Relaxed crystal structures

Li2Sn2S3 (C2/m), relaxed in r2SCAN+rVV10:
{"group": "C2/m", "cell": {"a": 12.974, "b": 4.075, "c": 6.394, "beta": 118.11}, "sites": [["Li", "4i", 0.1916, 0, 0.0541], ["Sn", "4i", 0.4099, 0, 0.646], ["S", "2a", 0, 0, 0], ["S", "4i", 0.2262, 0, 0.7108]]}

Li2Sn2S3 (C2/c), relaxed in r2SCAN+rVV10:
{"group": "C2/c", "cell": {"a": 13.21, "b": 4.116, "c": 12.777, "beta": 120.17}, "sites": [["Li", "8f", 0.192, 1.0049, 0.4146], ["Sn", "8f", 0.4098, 0.0473, 0.3375], ["S", "4e", 0, 0.9968, 0.25], ["S", "8f", 0.2268, 0.9987, 0.121]]}

K2Sn2S3 (I213), relaxed in r2SCAN+rVV10:
{"group": "I2_13", "cell": {"a": 9.565}, "sites": [["K", "8a", 0.0366, 0.0366, 0.0366], ["Sn", "8a", 0.2628, 0.2628, 0.2628], ["S", "12b", 0.3142, 0, 0.25]]}

K2Sn2S3 (P21/c), relaxed in r2SCAN+rVV10:
{"group": "P2_1/n", "cell": {"a": 12.73, "b": 12.66, "c": 4.971, "beta": 89.35}, "sites": [["K", "4e", 0.8881, 0.466, 0.7877], ["K", "4e", 0.3637, 0.4511, 0.6641], ["Sn", "4e", 0.0171, 0.2, 0.6345], ["Sn", "4e", 0.2415, 0.2863, 0.1345], ["S", "4e", 0.1456, 0.1215, 0.2777], ["S", "4e", 0.1202, 0.3613, 0.7562], ["S", "4e", 0.8855, 0.2966, 0.3275]]}

RhSnS (P21/c), relaxed in r2SCAN+rVV10:
{"group": "P2_1/c", "cell": {"a": 6.211, "b": 6.188, "c": 6.239, "beta": 111.98}, "sites": [["Rh", "4e", 0.2024, 0.013, 0.1944], ["Sn", "4e", 0.3517, 0.6323, 0.1273], ["S", "4e", 0.1501, 0.1315, 0.8181]]}

Sn4TeS3 (Pm), relaxed in r2SCAN+rVV10:
{"group": "Pm", "cell": {"a": 4.664, "b": 4.065, "c": 11.295, "beta": 90.16}, "sites": [["Sn", "1a", 0, 0, 0], ["Sn", "1a", 0.1955, 0, 0.4691], ["Sn", "1b", 0.4037, 0.5, 0.7254], ["Sn", "1b", 0.702, 0.5, 0.2116], ["Te", "1a", 0.8493, 0, 0.7415], ["S", "1a", 0.3414, 0, 0.2413], ["S", "1b", 0.351, 0.5, 0.9572], ["S", "1b", 0.8361, 0.5, 0.4359]]}
